Relaxed structures from a DFT study of a vacancy of Si next to interstitial Cl in Si (Fd-3m)

They can include metastable forms and reference structures, such as a clean host or a free molecule. Learned potentials proposed many of the starting structures, and made any amorphous part.

A periodic cell (ClSi215, net moment 1 μB), relaxed in HSE06:
216
Lattice="16.3327 0 0 0 0 16.3327 0 -16.3327 0" pbc="T T T"
Si 6.122 -15.654 0.683
Si 11.506 -15.651 0.746
Si 0.705 -15.644 0.698
Si 3.405 -12.932 0.68
Si 8.829 -12.922 0.69
Si 14.295 -12.882 0.73
Si 0.681 -10.21 0.679
Si 6.119 -10.204 0.683
Si 11.561 -10.194 0.688
Si 3.401 -7.485 0.681
Si 8.843 -7.482 0.683
Si 14.291 -7.485 0.683
Si 0.678 -4.76 0.678
Si 6.123 -4.763 0.682
Si 11.57 -4.767 0.681
Si 14.285 -2.067 0.703
Si 3.397 -2.041 0.678
Si 8.847 -2.043 0.68
Si 4.764 -14.292 2.046
Si 15.647 -14.296 2.046
Si 2.041 -11.572 2.04
Si 4.759 -8.845 2.044
Si 10.201 -8.838 2.05
Si 15.652 -8.848 2.041
Si 2.039 -6.123 2.039
Si 7.484 -6.122 2.044
Si 12.93 -6.127 2.046
Si 4.76 -3.401 2.039
Si 10.21 -3.403 2.04
Si 7.484 -0.682 2.043
Si 12.933 -0.674 2.046
Si 10.165 -14.275 2.084
Si 7.474 -11.561 2.05
Si 12.916 -11.539 2.073
Si 15.646 -3.418 2.058
Si 2.054 -0.675 2.056
Si 3.416 -15.655 3.416
Si 8.825 -15.656 3.425
Si 14.289 -15.651 3.412
Si 0.681 -12.933 3.402
Si 6.119 -12.929 3.408
Si 11.561 -12.923 3.418
Si 3.401 -10.209 3.403
Si 8.843 -10.205 3.407
Si 14.292 -10.194 3.419
Si 0.682 -7.488 3.401
Si 6.123 -7.485 3.404
Si 11.567 -7.482 3.408
Si 3.401 -4.764 3.4
Si 8.848 -4.763 3.403
Si 14.293 -4.779 3.417
Si 0.678 -2.041 3.399
Si 6.125 -2.045 3.402
Si 11.571 -2.043 3.402
Si 2.044 -14.293 4.765
Si 7.476 -14.288 4.775
Si 12.927 -14.289 4.769
Si 4.759 -11.568 4.767
Si 10.201 -11.562 4.774
Si 15.653 -11.571 4.764
Si 2.042 -8.849 4.763
Si 7.483 -8.844 4.768
Si 12.927 -8.841 4.771
Si 4.762 -6.124 4.764
Si 10.207 -6.122 4.767
Si 15.654 -6.135 4.769
Si 2.041 -3.403 4.76
Si 7.487 -3.404 4.764
Si 12.931 -3.406 4.765
Si 4.772 -0.684 4.769
Si 10.208 -0.682 4.766
Si 15.654 -0.683 4.766
Si 0.682 -15.654 6.125
Si 6.126 -15.655 6.125
Si 11.567 -15.653 6.127
Si 3.401 -12.931 6.127
Si 8.843 -12.929 6.13
Si 14.291 -12.929 6.127
Si 0.682 -10.211 6.124
Si 6.123 -10.208 6.127
Si 11.567 -10.204 6.13
Si 3.403 -7.487 6.124
Si 8.846 -7.485 6.127
Si 14.293 -7.49 6.123
Si 0.684 -4.767 6.121
Si 6.126 -4.765 6.125
Si 11.569 -4.763 6.127
Si 3.405 -2.046 6.121
Si 8.849 -2.045 6.125
Si 14.292 -2.044 6.125
Si 4.774 -14.291 7.476
Si 10.205 -14.291 7.486
Si 15.654 -14.291 7.484
Si 2.039 -11.572 7.489
Si 7.484 -11.568 7.49
Si 12.93 -11.566 7.485
Si 4.762 -8.848 7.488
Si 10.207 -8.845 7.49
Si 15.654 -8.844 7.478
Si 2.043 -6.127 7.485
Si 7.487 -6.124 7.488
Si 12.929 -6.136 7.476
Si 4.765 -3.405 7.485
Si 10.211 -3.401 7.49
Si 15.654 -3.41 7.48
Si 2.048 -0.683 7.48
Si 7.482 -0.684 7.479
Si 12.93 -0.683 7.485
Si 3.423 -15.655 8.826
Si 8.834 -15.654 8.834
Si 14.293 -15.655 8.842
Si 6.123 -12.93 8.849
Si 11.57 -12.931 8.845
Si 3.401 -10.211 8.848
Si 8.848 -10.209 8.849
Si 14.292 -10.195 8.833
Si 0.683 -7.491 8.845
Si 6.126 -7.487 8.847
Si 11.569 -7.485 8.849
Si 3.405 -4.767 8.845
Si 8.85 -4.763 8.849
Si 14.294 -4.785 8.827
Si 0.687 -2.049 8.837
Si 6.129 -2.045 8.845
Si 0.678 -12.934 8.851
Si 11.573 -2.04 8.852
Si 2.065 -14.3 10.183
Si 7.485 -14.293 10.206
Si 12.935 -14.291 10.202
Si 4.76 -11.572 10.21
Si 10.21 -11.572 10.209
Si 15.646 -11.555 10.194
Si 2.041 -8.852 10.209
Si 7.487 -8.848 10.208
Si 12.931 -8.847 10.206
Si 4.765 -6.126 10.207
Si 10.211 -6.122 10.211
Si 15.654 -6.132 10.202
Si 2.044 -3.406 10.206
Si 7.491 -3.402 10.21
Si 12.939 -3.426 10.186
Si 4.769 -0.683 10.202
Si 10.194 -0.675 10.195
Si 15.661 -0.685 10.191
Si 0.724 -15.676 11.529
Si 11.546 -15.638 11.542
Si 14.286 -12.909 11.545
Si 14.324 -2.084 11.528
Si 6.125 -15.653 11.567
Si 3.397 -12.934 11.571
Si 8.847 -12.931 11.569
Si 0.678 -10.213 11.571
Si 6.125 -10.21 11.567
Si 11.571 -10.21 11.569
Si 3.405 -7.491 11.566
Si 8.849 -7.486 11.567
Si 14.292 -7.487 11.568
Si 0.687 -4.775 11.563
Si 6.129 -4.767 11.567
Si 11.573 -4.759 11.572
Si 3.412 -2.048 11.564
Si 8.851 -2.039 11.572
Si 15.841 -14.139 12.742
Si 12.749 -0.896 12.716
Si 4.765 -14.291 12.928
Si 10.202 -14.291 12.939
Si 2.054 -11.556 12.937
Si 7.484 -11.569 12.93
Si 12.933 -11.566 12.937
Si 4.772 -8.843 12.928
Si 10.208 -8.846 12.93
Si 15.654 -8.846 12.929
Si 2.048 -6.132 12.929
Si 7.482 -6.133 12.928
Si 12.93 -6.127 12.929
Si 4.769 -3.41 12.929
Si 10.194 -3.417 12.936
Si 15.661 -3.421 12.927
Si 2.059 -0.685 12.926
Si 7.483 -0.682 12.929
Si 3.41 -15.655 14.29
Si 8.837 -15.65 14.294
Si 0.704 -12.914 14.299
Si 6.122 -12.928 14.291
Si 11.507 -12.866 14.293
Si 3.415 -10.196 14.29
Si 8.825 -10.187 14.289
Si 14.289 -10.2 14.294
Si 0.682 -7.487 14.291
Si 6.126 -7.487 14.29
Si 11.567 -7.485 14.292
Si 3.423 -4.786 14.29
Si 8.834 -4.778 14.291
Si 14.293 -4.771 14.29
Si 0.724 -2.083 14.268
Si 11.546 -2.069 14.307
Si 6.125 -2.044 14.291
Cl 13.879 -15.381 14.566
Si 2.05 -14.295 15.649
Si 15.648 -11.566 15.648
Si 2.065 -3.429 15.644
Si 7.479 -14.289 15.656
Si 4.764 -11.566 15.653
Si 10.165 -11.529 15.669
Si 2.044 -8.847 15.651
Si 7.476 -8.838 15.656
Si 12.927 -8.843 15.655
Si 4.774 -6.136 15.654
Si 10.205 -6.126 15.653
Si 15.654 -6.128 15.653
Si 7.485 -3.406 15.652
Si 12.935 -3.41 15.653
Si 4.765 -0.684 15.654
Si 10.202 -0.673 15.653
Si 12.735 -14.108 15.837
Si 15.844 -0.873 15.809

A periodic cell (ClSi215, charge +1), relaxed in HSE06:
216
Lattice="16.3327 0 0 0 0 16.3327 0 -16.3327 0" pbc="T T T"
Si 11.562 -15.651 0.684
Si 0.684 -15.648 0.684
Si 6.139 -15.648 0.688
Si 3.407 -12.925 0.679
Si 8.847 -12.928 0.679
Si 14.291 -12.922 0.684
Si 0.685 -10.193 0.688
Si 6.126 -10.207 0.679
Si 11.568 -10.207 0.679
Si 3.404 -7.486 0.679
Si 8.847 -7.486 0.679
Si 14.288 -7.5 0.688
Si 0.682 -4.771 0.684
Si 6.126 -4.765 0.679
Si 11.565 -4.768 0.68
Si 3.411 -2.042 0.684
Si 8.833 -2.045 0.688
Si 14.288 -2.045 0.684
Si 4.772 -14.285 2.037
Si 10.204 -14.289 2.042
Si 15.654 -14.285 2.038
Si 2.048 -11.561 2.037
Si 7.487 -11.567 2.04
Si 12.928 -11.564 2.042
Si 4.765 -8.846 2.04
Si 10.207 -8.847 2.04
Si 15.653 -8.846 2.048
Si 2.044 -6.129 2.042
Si 7.486 -6.126 2.04
Si 12.925 -6.132 2.037
Si 4.769 -3.404 2.042
Si 10.2 -3.408 2.037
Si 15.651 -3.408 2.038
Si 2.048 -0.679 2.038
Si 7.486 -0.68 2.048
Si 12.925 -0.681 2.038
Si 3.412 -15.649 3.391
Si 8.842 -15.649 3.401
Si 14.287 -15.648 3.389
Si 0.684 -12.921 3.391
Si 6.128 -12.926 3.404
Si 11.564 -12.925 3.398
Si 3.407 -10.205 3.404
Si 8.847 -10.207 3.401
Si 14.289 -10.202 3.401
Si 0.684 -7.491 3.401
Si 6.126 -7.486 3.401
Si 11.566 -7.488 3.404
Si 3.408 -4.768 3.398
Si 8.844 -4.767 3.404
Si 14.289 -4.772 3.391
Si 0.685 -2.045 3.389
Si 6.13 -2.044 3.401
Si 11.561 -2.044 3.391
Si 2.056 -14.277 4.742
Si 15.66 -11.554 4.749
Si 15.645 -6.138 4.749
Si 12.916 -3.416 4.742
Si 4.778 -0.672 4.749
Si 10.194 -0.688 4.749
Si 15.653 -0.68 4.737
Si 7.487 -14.288 4.765
Si 12.928 -14.288 4.751
Si 4.768 -11.564 4.764
Si 10.207 -11.568 4.763
Si 2.045 -8.845 4.765
Si 7.486 -8.846 4.762
Si 12.928 -8.848 4.765
Si 4.765 -6.125 4.763
Si 10.204 -6.128 4.764
Si 2.044 -3.404 4.751
Si 7.485 -3.405 4.765
Si 0.687 -15.645 6.08
Si 6.128 -15.649 6.125
Si 11.545 -15.643 6.095
Si 3.407 -12.926 6.123
Si 8.848 -12.926 6.125
Si 14.283 -12.905 6.095
Si 0.683 -10.205 6.125
Si 6.128 -10.205 6.126
Si 11.566 -10.208 6.125
Si 3.406 -7.485 6.125
Si 8.845 -7.488 6.126
Si 14.289 -7.488 6.125
Si 0.69 -4.788 6.095
Si 6.124 -4.767 6.125
Si 11.566 -4.767 6.123
Si 3.428 -2.05 6.095
Si 8.845 -2.043 6.125
Si 14.285 -2.047 6.079
Si 15.692 -14.241 7.424
Si 15.613 -3.451 7.423
Si 12.881 -0.72 7.423
Si 2.091 -0.64 7.423
Si 4.769 -14.284 7.484
Si 10.206 -14.294 7.485
Si 2.049 -11.564 7.484
Si 7.488 -11.567 7.486
Si 12.934 -11.566 7.485
Si 4.766 -8.844 7.486
Si 10.207 -8.848 7.486
Si 15.653 -8.846 7.484
Si 2.038 -6.127 7.485
Si 7.484 -6.126 7.486
Si 12.924 -6.129 7.484
Si 4.766 -3.399 7.485
Si 10.204 -3.409 7.484
Si 7.486 -0.68 7.484
Si 14.178 -15.538 8.628
Si 0.794 -2.155 8.628
Si 8.844 -15.652 8.846
Si 6.129 -12.925 8.849
Si 11.588 -12.948 8.839
Si 3.408 -10.204 8.849
Si 8.853 -10.213 8.848
Si 14.291 -10.205 8.846
Si 0.681 -7.488 8.846
Si 6.12 -7.48 8.848
Si 11.564 -7.489 8.849
Si 8.844 -4.768 8.849
Si 3.385 -4.745 8.839
Si 6.128 -2.041 8.846
Si 3.415 -15.647 8.853
Si 0.686 -12.918 8.853
Si 14.286 -4.775 8.852
Si 11.558 -2.046 8.853
Cl 15.653 -0.68 9.697
Si 2.066 -14.266 10.203
Si 7.487 -14.288 10.208
Si 12.954 -14.314 10.233
Si 4.779 -11.554 10.209
Si 10.22 -11.58 10.209
Si 15.655 -11.56 10.208
Si 2.044 -8.846 10.208
Si 7.486 -8.846 10.207
Si 12.928 -8.847 10.208
Si 4.753 -6.113 10.209
Si 10.194 -6.139 10.209
Si 15.65 -6.133 10.208
Si 2.019 -3.379 10.233
Si 7.485 -3.404 10.208
Si 12.906 -3.427 10.203
Si 4.773 -0.678 10.208
Si 10.199 -0.682 10.208
Si 11.564 -15.667 11.572
Si 6.129 -15.648 11.572
Si 3.421 -12.912 11.569
Si 8.85 -12.931 11.569
Si 14.306 -12.924 11.572
Si 0.685 -10.204 11.572
Si 6.133 -10.2 11.572
Si 11.571 -10.21 11.569
Si 3.401 -7.483 11.569
Si 8.84 -7.493 11.572
Si 14.288 -7.489 11.571
Si 0.666 -4.769 11.572
Si 6.123 -4.762 11.569
Si 11.552 -4.781 11.569
Si 3.409 -2.026 11.572
Si 8.844 -2.045 11.571
Si 0.874 -15.459 11.795
Si 14.099 -2.233 11.794
Si 4.764 -14.291 12.93
Si 10.211 -14.29 12.931
Si 2.041 -11.569 12.93
Si 7.49 -11.567 12.93
Si 12.93 -11.571 12.931
Si 4.765 -8.843 12.93
Si 10.207 -8.85 12.93
Si 15.653 -8.846 12.93
Si 2.042 -6.122 12.931
Si 7.483 -6.126 12.93
Si 12.931 -6.124 12.93
Si 4.762 -3.403 12.931
Si 10.209 -3.402 12.93
Si 7.486 -0.68 12.93
Si 15.635 -14.257 12.982
Si 15.67 -3.436 12.982
Si 2.076 -0.697 12.982
Si 12.896 -0.663 12.982
Si 8.848 -15.654 14.291
Si 3.428 -15.65 14.32
Si 14.289 -15.649 14.316
Si 0.683 -12.905 14.32
Si 6.127 -12.929 14.289
Si 11.571 -12.931 14.293
Si 3.404 -10.206 14.289
Si 8.848 -10.208 14.293
Si 14.293 -10.208 14.291
Si 0.679 -7.485 14.291
Si 6.125 -7.485 14.293
Si 11.569 -7.487 14.289
Si 3.402 -4.762 14.293
Si 8.846 -4.764 14.289
Si 14.289 -4.788 14.32
Si 0.683 -2.044 14.316
Si 6.125 -2.039 14.291
Si 11.544 -2.043 14.32
Si 7.489 -14.289 15.649
Si 4.766 -11.567 15.648
Si 2.044 -8.843 15.649
Si 12.928 -8.849 15.649
Si 10.206 -6.126 15.648
Si 7.483 -3.404 15.649
Si 2.044 -14.288 15.656
Si 12.925 -14.285 15.664
Si 10.208 -11.569 15.652
Si 15.653 -11.548 15.672
Si 7.486 -8.846 15.652
Si 4.764 -6.124 15.652
Si 15.653 -6.145 15.672
Si 2.047 -3.407 15.664
Si 12.928 -3.405 15.656
Si 4.785 -0.68 15.672
Si 10.188 -0.68 15.672
Si 15.653 -0.68 15.666

A periodic cell (ClSi215, charge +2, net moment 1 μB), relaxed in HSE06:
216
Lattice="16.3327 0 0 0 0 16.3327 0 -16.3327 0" pbc="T T T"
Si 11.543 -15.652 0.68
Si 6.131 -15.65 0.683
Si 3.396 -12.937 0.691
Si 8.842 -12.926 0.68
Si 14.291 -12.904 0.679
Si 0.683 -10.202 0.683
Si 6.122 -10.211 0.681
Si 11.565 -10.203 0.68
Si 3.407 -7.491 0.68
Si 8.85 -7.483 0.681
Si 14.289 -7.492 0.683
Si 0.681 -4.79 0.68
Si 6.13 -4.768 0.68
Si 11.576 -4.757 0.691
Si 3.429 -2.042 0.679
Si 8.84 -2.044 0.683
Si 0.8 -15.532 0.857
Si 14.171 -2.161 0.857
Si 4.768 -14.294 2.042
Si 10.198 -14.282 2.048
Si 2.039 -11.565 2.042
Si 7.484 -11.567 2.043
Si 12.921 -11.56 2.048
Si 4.766 -8.849 2.043
Si 10.205 -8.845 2.043
Si 15.652 -8.847 2.044
Si 2.05 -6.134 2.048
Si 7.488 -6.127 2.043
Si 12.932 -6.129 2.042
Si 4.773 -3.412 2.048
Si 10.204 -3.401 2.042
Si 7.486 -0.681 2.044
Si 15.612 -14.256 2.084
Si 15.692 -3.439 2.084
Si 2.077 -0.721 2.084
Si 12.894 -0.641 2.084
Si 8.843 -15.651 3.404
Si 3.419 -15.642 3.421
Si 14.287 -15.649 3.439
Si 0.691 -12.914 3.421
Si 6.125 -12.927 3.403
Si 11.565 -12.926 3.405
Si 3.406 -10.208 3.403
Si 8.845 -10.206 3.403
Si 14.29 -10.204 3.404
Si 0.682 -7.49 3.404
Si 6.127 -7.488 3.403
Si 11.566 -7.486 3.403
Si 3.407 -4.768 3.405
Si 8.847 -4.767 3.403
Si 14.281 -4.781 3.42
Si 11.552 -2.052 3.421
Si 0.684 -2.046 3.439
Si 6.129 -2.043 3.404
Si 2.043 -14.29 4.771
Si 7.484 -14.289 4.764
Si 12.918 -14.279 4.779
Si 4.765 -11.568 4.764
Si 10.204 -11.565 4.765
Si 15.646 -11.56 4.772
Si 2.044 -8.849 4.764
Si 7.486 -8.847 4.765
Si 12.928 -8.845 4.763
Si 4.768 -6.129 4.765
Si 10.207 -6.126 4.764
Si 15.659 -6.134 4.772
Si 2.054 -3.415 4.779
Si 7.488 -3.405 4.763
Si 12.929 -3.404 4.771
Si 4.773 -0.687 4.772
Si 10.199 -0.674 4.772
Si 15.652 -0.681 4.785
Si 11.562 -15.65 6.131
Si 0.684 -15.649 6.133
Si 6.127 -15.65 6.126
Si 3.406 -12.927 6.127
Si 8.844 -12.927 6.123
Si 14.289 -12.924 6.13
Si 0.683 -10.206 6.126
Si 6.125 -10.208 6.125
Si 11.566 -10.205 6.123
Si 3.406 -7.489 6.123
Si 8.846 -7.487 6.125
Si 14.288 -7.488 6.125
Si 0.683 -4.771 6.131
Si 6.128 -4.767 6.123
Si 11.566 -4.767 6.127
Si 3.409 -2.044 6.13
Si 8.844 -2.045 6.125
Si 14.287 -2.045 6.133
Si 4.767 -14.289 7.484
Si 10.202 -14.287 7.486
Si 15.652 -14.286 7.485
Si 2.044 -11.566 7.484
Si 7.485 -11.568 7.486
Si 12.926 -11.563 7.486
Si 4.765 -8.848 7.486
Si 10.206 -8.846 7.486
Si 15.652 -8.847 7.482
Si 2.046 -6.131 7.486
Si 7.486 -6.126 7.486
Si 12.928 -6.128 7.484
Si 4.77 -3.407 7.486
Si 10.205 -3.405 7.484
Si 15.652 -3.408 7.485
Si 2.047 -0.681 7.485
Si 7.486 -0.681 7.482
Si 12.925 -0.681 7.485
Si 3.408 -15.652 8.841
Si 8.839 -15.648 8.842
Si 14.287 -15.648 8.836
Si 0.681 -12.925 8.841
Si 6.125 -12.928 8.845
Si 11.563 -12.924 8.843
Si 3.405 -10.208 8.845
Si 8.846 -10.207 8.845
Si 14.287 -10.2 8.842
Si 0.685 -7.494 8.842
Si 6.126 -7.487 8.845
Si 11.567 -7.486 8.845
Si 3.409 -4.77 8.843
Si 8.847 -4.766 8.845
Si 14.291 -4.769 8.841
Si 0.685 -2.046 8.836
Si 6.133 -2.046 8.842
Si 11.564 -2.042 8.841
Si 2.05 -14.283 10.195
Si 7.483 -14.289 10.206
Si 12.928 -14.289 10.196
Si 4.765 -11.568 10.205
Si 10.206 -11.567 10.208
Si 15.657 -11.556 10.194
Si 2.044 -8.85 10.206
Si 7.486 -8.847 10.206
Si 12.928 -8.844 10.207
Si 4.766 -6.127 10.208
Si 10.207 -6.126 10.205
Si 15.648 -6.138 10.194
Si 2.044 -3.405 10.196
Si 7.489 -3.405 10.207
Si 12.922 -3.411 10.195
Si 4.777 -0.676 10.194
Si 10.195 -0.685 10.194
Si 15.652 -0.681 10.184
Si 0.68 -15.653 11.535
Si 11.548 -15.638 11.545
Si 14.276 -12.91 11.544
Si 0.695 -4.785 11.544
Si 3.423 -2.057 11.544
Si 14.292 -2.041 11.535
Si 6.126 -15.653 11.567
Si 3.404 -12.929 11.566
Si 8.842 -12.927 11.566
Si 0.68 -10.207 11.567
Si 6.125 -10.208 11.565
Si 11.565 -10.203 11.566
Si 3.406 -7.491 11.566
Si 8.847 -7.486 11.566
Si 14.291 -7.487 11.567
Si 6.129 -4.768 11.566
Si 11.568 -4.765 11.566
Si 8.845 -2.042 11.567
Si 4.768 -14.286 12.924
Si 10.2 -14.29 12.928
Si 15.688 -14.256 12.887
Si 2.047 -11.565 12.924
Si 7.483 -11.567 12.929
Si 12.929 -11.561 12.928
Si 4.766 -8.85 12.929
Si 10.206 -8.844 12.929
Si 15.652 -8.847 12.926
Si 2.043 -6.133 12.928
Si 7.489 -6.127 12.929
Si 12.925 -6.129 12.924
Si 4.771 -3.404 12.928
Si 10.204 -3.408 12.924
Si 15.616 -3.438 12.887
Si 7.486 -0.681 12.926
Si 12.895 -0.717 12.887
Si 2.077 -0.645 12.887
Si 14.051 -15.413 14.048
Si 0.92 -2.281 14.048
Si 3.424 -15.659 14.292
Si 8.839 -15.648 14.288
Si 0.674 -12.909 14.292
Si 6.125 -12.929 14.29
Si 11.545 -12.907 14.278
Si 3.404 -10.208 14.29
Si 8.841 -10.202 14.286
Si 14.287 -10.2 14.287
Si 0.685 -7.494 14.288
Si 6.131 -7.492 14.286
Si 11.568 -7.486 14.291
Si 3.426 -4.788 14.278
Si 8.847 -4.765 14.291
Si 14.297 -4.785 14.293
Si 6.133 -2.046 14.287
Si 11.548 -2.035 14.293
Si 2.039 -14.294 15.62
Si 4.758 -11.575 15.649
Si 10.213 -6.119 15.649
Si 12.933 -3.4 15.62
Si 7.484 -14.287 15.652
Si 12.89 -14.251 15.685
Si 10.194 -11.555 15.657
Si 15.65 -11.551 15.652
Si 2.046 -8.848 15.652
Si 7.486 -8.847 15.653
Si 12.926 -8.846 15.652
Si 4.778 -6.139 15.657
Si 15.654 -6.143 15.652
Si 2.082 -3.443 15.685
Si 7.487 -3.407 15.652
Si 4.782 -0.683 15.652
Si 10.19 -0.679 15.652
Cl 15.651 -0.681 15.955

A periodic cell (ClSi215, charge +2, net moment 1 μB), relaxed in HSE06:
216
Lattice="16.3327 0 0 0 0 16.3327 0 -16.3327 0" pbc="T T T"
Si 11.564 -15.652 0.683
Si 0.685 -15.648 0.688
Si 6.132 -15.648 0.682
Si 3.409 -12.924 0.682
Si 8.847 -12.928 0.679
Si 14.291 -12.925 0.683
Si 0.685 -10.2 0.682
Si 6.126 -10.207 0.679
Si 11.567 -10.208 0.679
Si 3.405 -7.486 0.679
Si 8.846 -7.487 0.679
Si 14.287 -7.494 0.683
Si 0.681 -4.769 0.683
Si 6.125 -4.766 0.679
Si 11.563 -4.769 0.682
Si 3.408 -2.042 0.683
Si 8.839 -2.046 0.683
Si 14.287 -2.046 0.688
Si 4.77 -14.287 2.038
Si 10.205 -14.289 2.04
Si 15.653 -14.286 2.04
Si 2.046 -11.563 2.038
Si 7.487 -11.567 2.039
Si 12.928 -11.566 2.04
Si 4.766 -8.846 2.039
Si 10.207 -8.847 2.039
Si 15.652 -8.847 2.042
Si 2.044 -6.128 2.04
Si 7.485 -6.126 2.039
Si 12.926 -6.131 2.038
Si 4.767 -3.405 2.04
Si 10.202 -3.407 2.038
Si 15.652 -3.408 2.04
Si 2.047 -0.68 2.04
Si 7.486 -0.68 2.042
Si 12.925 -0.681 2.039
Si 3.409 -15.65 3.394
Si 8.844 -15.649 3.399
Si 14.288 -15.648 3.391
Si 0.683 -12.923 3.394
Si 6.128 -12.927 3.401
Si 11.566 -12.927 3.398
Si 3.406 -10.205 3.401
Si 8.847 -10.207 3.399
Si 14.289 -10.205 3.399
Si 0.683 -7.488 3.399
Si 6.126 -7.486 3.399
Si 11.566 -7.489 3.401
Si 3.406 -4.767 3.398
Si 8.844 -4.767 3.401
Si 14.289 -4.77 3.394
Si 0.685 -2.045 3.391
Si 6.128 -2.044 3.399
Si 11.563 -2.044 3.394
Si 2.054 -14.279 4.746
Si 12.918 -3.415 4.746
Si 15.652 -0.68 4.739
Si 7.488 -14.289 4.761
Si 12.929 -14.29 4.753
Si 4.768 -11.565 4.76
Si 10.207 -11.568 4.76
Si 15.659 -11.56 4.752
Si 2.044 -8.845 4.761
Si 7.486 -8.847 4.759
Si 12.928 -8.848 4.761
Si 4.765 -6.126 4.76
Si 10.204 -6.129 4.76
Si 15.646 -6.133 4.753
Si 2.043 -3.403 4.753
Si 7.484 -3.405 4.761
Si 4.773 -0.674 4.752
Si 10.199 -0.687 4.752
Si 6.129 -15.651 6.12
Si 0.685 -15.648 6.085
Si 11.552 -15.642 6.104
Si 3.407 -12.926 6.119
Si 8.847 -12.927 6.121
Si 14.281 -12.913 6.103
Si 0.682 -10.204 6.12
Si 6.127 -10.206 6.122
Si 11.566 -10.208 6.121
Si 3.406 -7.486 6.121
Si 8.845 -7.488 6.122
Si 14.29 -7.49 6.12
Si 0.691 -4.78 6.104
Si 6.125 -4.767 6.121
Si 11.565 -4.768 6.119
Si 3.42 -2.052 6.104
Si 8.843 -2.043 6.12
Si 14.288 -2.045 6.085
Si 15.693 -14.255 7.44
Si 15.612 -3.438 7.441
Si 12.895 -0.72 7.441
Si 2.078 -0.64 7.44
Si 4.774 -14.282 7.476
Si 10.204 -14.293 7.483
Si 2.051 -11.559 7.476
Si 7.488 -11.566 7.481
Si 12.932 -11.565 7.483
Si 4.766 -8.845 7.481
Si 10.206 -8.849 7.482
Si 15.652 -8.847 7.48
Si 2.04 -6.129 7.483
Si 7.484 -6.127 7.482
Si 12.921 -6.134 7.476
Si 4.768 -3.4 7.483
Si 10.199 -3.411 7.476
Si 7.486 -0.68 7.48
Si 14.171 -15.531 8.667
Si 0.801 -2.161 8.668
Si 3.429 -15.651 8.845
Si 8.841 -15.65 8.842
Si 0.682 -12.904 8.844
Si 6.13 -12.926 8.844
Si 11.576 -12.937 8.833
Si 3.407 -10.202 8.844
Si 8.85 -10.211 8.843
Si 14.289 -10.201 8.842
Si 0.683 -7.492 8.842
Si 6.122 -7.482 8.843
Si 11.565 -7.491 8.844
Si 3.396 -4.757 8.833
Si 8.842 -4.768 8.844
Si 14.291 -4.789 8.845
Si 6.132 -2.044 8.842
Si 11.544 -2.042 8.845
Cl 15.655 -0.677 9.901
Si 2.083 -14.25 10.171
Si 7.488 -14.287 10.205
Si 12.933 -14.294 10.237
Si 4.778 -11.555 10.2
Si 10.214 -11.574 10.208
Si 15.655 -11.551 10.205
Si 2.046 -8.845 10.205
Si 7.486 -8.847 10.204
Si 12.926 -8.848 10.205
Si 4.758 -6.119 10.208
Si 10.194 -6.139 10.201
Si 15.65 -6.142 10.205
Si 2.039 -3.399 10.238
Si 7.485 -3.407 10.205
Si 12.89 -3.443 10.172
Si 4.782 -0.678 10.205
Si 10.191 -0.682 10.205
Si 11.548 -15.658 11.565
Si 6.133 -15.648 11.57
Si 3.427 -12.906 11.579
Si 8.847 -12.928 11.567
Si 14.298 -12.908 11.564
Si 0.685 -10.2 11.57
Si 6.131 -10.202 11.571
Si 11.568 -10.208 11.566
Si 3.404 -7.486 11.567
Si 8.841 -7.492 11.571
Si 14.287 -7.494 11.57
Si 0.674 -4.785 11.565
Si 6.125 -4.765 11.567
Si 11.545 -4.788 11.579
Si 3.425 -2.035 11.564
Si 8.839 -2.045 11.57
Si 0.921 -15.412 11.809
Si 14.052 -2.281 11.809
Si 4.772 -14.29 12.929
Si 10.204 -14.286 12.933
Si 2.043 -11.561 12.929
Si 7.489 -11.566 12.928
Si 12.925 -11.565 12.933
Si 4.766 -8.844 12.928
Si 10.206 -8.849 12.928
Si 15.652 -8.847 12.931
Si 2.047 -6.129 12.933
Si 7.483 -6.127 12.928
Si 12.929 -6.132 12.929
Si 4.768 -3.408 12.933
Si 10.201 -3.404 12.929
Si 7.486 -0.68 12.931
Si 15.616 -14.256 12.97
Si 15.688 -3.438 12.97
Si 2.077 -0.717 12.97
Si 12.895 -0.645 12.97
Si 8.846 -15.652 14.29
Si 14.292 -15.653 14.322
Si 3.424 -15.637 14.312
Si 0.696 -12.91 14.312
Si 6.13 -12.926 14.291
Si 11.568 -12.929 14.291
Si 3.407 -10.203 14.291
Si 8.847 -10.208 14.291
Si 14.291 -10.206 14.29
Si 0.681 -7.487 14.29
Si 6.125 -7.486 14.291
Si 11.566 -7.49 14.291
Si 3.404 -4.765 14.291
Si 8.842 -4.767 14.291
Si 14.277 -4.785 14.313
Si 11.548 -2.056 14.313
Si 0.68 -2.041 14.322
Si 6.127 -2.041 14.29
Si 4.766 -11.567 15.649
Si 10.206 -6.127 15.649
Si 2.044 -14.289 15.661
Si 7.489 -14.289 15.651
Si 12.922 -14.283 15.662
Si 10.207 -11.568 15.652
Si 15.648 -11.556 15.663
Si 2.044 -8.844 15.651
Si 7.486 -8.847 15.651
Si 12.928 -8.849 15.651
Si 4.765 -6.126 15.652
Si 15.657 -6.138 15.663
Si 2.05 -3.411 15.662
Si 7.483 -3.405 15.651
Si 12.928 -3.405 15.661
Si 4.777 -0.685 15.663
Si 10.195 -0.676 15.663
Si 15.652 -0.68 15.673
